Relaxed structures from a DFT study of the aqueous equilibrium NH3OH⁺ ⇌ NH2OH + H⁺; ligand, in any protonation state: hydroxylamine

They can include metastable forms and fragments. Learned potentials proposed many of the starting structures.

A dissolved species (4 H, 1 N and 1 O atoms, charge +1, singlet), relaxed in B3LYP-D4 in a continuum of water:
6
pbc="F F F"
N -0.146 -0.022 0.331
O 0.835 -0.178 -0.646
H 0.246 -0.391 1.213
H -1.002 -0.558 0.104
H -0.391 0.974 0.473
H 0.458 0.176 -1.475

A dissolved species with 12 outer waters (28 H, 1 N and 13 O atoms, charge +1, singlet), relaxed in B3LYP-D4 in a continuum of water:
42
pbc="F F F"
N 0.041 -1.277 0.89
O 1.073 -1.373 -0.057
H 0.416 -1.606 1.809
H -0.785 -1.828 0.578
H -0.228 -0.265 1.025
H 0.638 -1.178 -0.954
O -0.365 1.427 1.438
H -1.143 1.744 0.91
H -0.643 1.286 2.373
O -2.334 2.137 -0.277
H -1.773 2.045 -1.08
H -2.928 1.349 -0.286
O 1.842 2.804 -1.694
H 2.546 2.622 -2.335
H 2.077 2.272 -0.895
O 0.88 -1.863 -4.595
H 0.687 -2.803 -4.736
H 1.849 -1.811 -4.604
O 1.103 -1.398 3.461
H 1.926 -0.852 3.352
H 1.333 -2.119 4.065
O -0.741 0.619 4.05
H -0.142 -0.156 3.94
H -1.608 0.24 4.26
O 3.186 0.293 3.022
H 2.941 0.683 2.149
H 4.053 -0.117 2.881
O -0.571 1.792 -2.42
H 0.313 2.196 -2.207
H -0.828 2.161 -3.279
O -0.217 -0.902 -2.273
H -0.357 0.072 -2.399
H 0.187 -1.246 -3.106
O -2.134 -2.125 -0.76
H -2.436 -3 -1.046
H -1.558 -1.78 -1.485
O 2.218 1.263 0.583
H 1.315 1.466 0.932
H 2.103 0.37 0.205
O -3.936 -0.124 -0.179
H -4.647 -0.133 -0.837
H -3.353 -0.885 -0.42

A dissolved species with 12 outer waters (28 H, 1 N and 13 O atoms, charge +1, singlet), relaxed in B3LYP-D4 in a continuum of water:
42
pbc="F F F"
N 0.006 0.807 0.61
O 0.984 0.944 -0.39
H 0.486 0.431 1.464
H -0.74 0.124 0.302
H -0.445 1.733 0.804
H 0.506 1.31 -1.202
O -1.163 -1.246 3.926
H -0.3 -0.94 3.556
H -1.508 -0.488 4.421
O -2.779 1.586 -1.253
H -2.52 2.168 -0.508
H -2.63 0.672 -0.914
O -2.924 -2.06 1.996
H -2.901 -3.029 1.994
H -2.285 -1.788 2.702
O 2.312 -2.562 1.519
H 3.266 -2.681 1.647
H 2.207 -2.289 0.572
O 1.825 -1.674 -1.013
H 2.575 -1.697 -1.655
H 1.616 -0.727 -0.867
O -0.59 -2.676 -1.814
H 0.322 -2.351 -1.604
H -0.695 -2.54 -2.767
O 3.919 -1.845 -2.789
H 3.642 -1.721 -3.71
H 4.603 -1.17 -2.649
O -2.004 -0.888 -0.291
H -1.561 -1.562 -0.864
H -2.356 -1.37 0.499
O -0.183 4.545 -1.389
H -0.136 3.702 -1.894
H 0.74 4.788 -1.216
O -0.372 1.965 -2.396
H -1.314 1.792 -2.118
H -0.266 1.584 -3.282
O -1.436 3.224 0.655
H -1.693 3.768 1.414
H -0.978 3.829 0.019
O 1.214 -0.45 2.778
H 1.864 0.01 3.33
H 1.69 -1.229 2.376

A dissolved species with 12 outer waters (28 H, 1 N and 13 O atoms, charge +1, singlet), relaxed in B3LYP-D4 in a continuum of water:
42
pbc="F F F"
N 0.279 0.241 0.766
O 1.144 -0.042 -0.307
H 0.674 -0.25 1.612
H -0.686 -0.117 0.541
H 0.267 1.272 0.941
H 0.699 0.375 -1.14
O -2.164 -0.871 -0.003
H -2.084 -0.99 -0.979
H -1.977 -1.758 0.391
O -3.362 1.58 0.299
H -3 0.662 0.307
H -3.426 1.836 1.231
O 3.625 0.845 2.849
H 3.572 1.502 3.561
H 3.442 1.351 2.018
O -1.458 2.983 -1.029
H -1.85 3.733 -1.501
H -2.207 2.528 -0.558
O 1.586 -0.978 2.872
H 1.128 -0.949 3.726
H 2.335 -0.332 2.954
O -1.773 -1.103 -2.719
H -2.514 -1.128 -3.343
H -1.238 -1.925 -2.884
O -1.249 -3.279 0.964
H -0.378 -3.187 0.511
H -1.044 -3.241 1.911
O -0.047 0.994 -2.319
H -0.575 1.739 -1.943
H -0.708 0.302 -2.563
O 1.04 -2.821 -0.531
H 1.196 -1.85 -0.477
H 1.887 -3.238 -0.312
O 3.039 2.085 0.452
H 2.701 1.293 -0.006
H 2.22 2.602 0.616
O 0.453 3.083 0.9
H -0.238 3.218 0.205
H 0.142 3.558 1.685
O -0.207 -3.3 -2.933
H 0.434 -3.242 -3.657
H 0.323 -3.181 -2.108
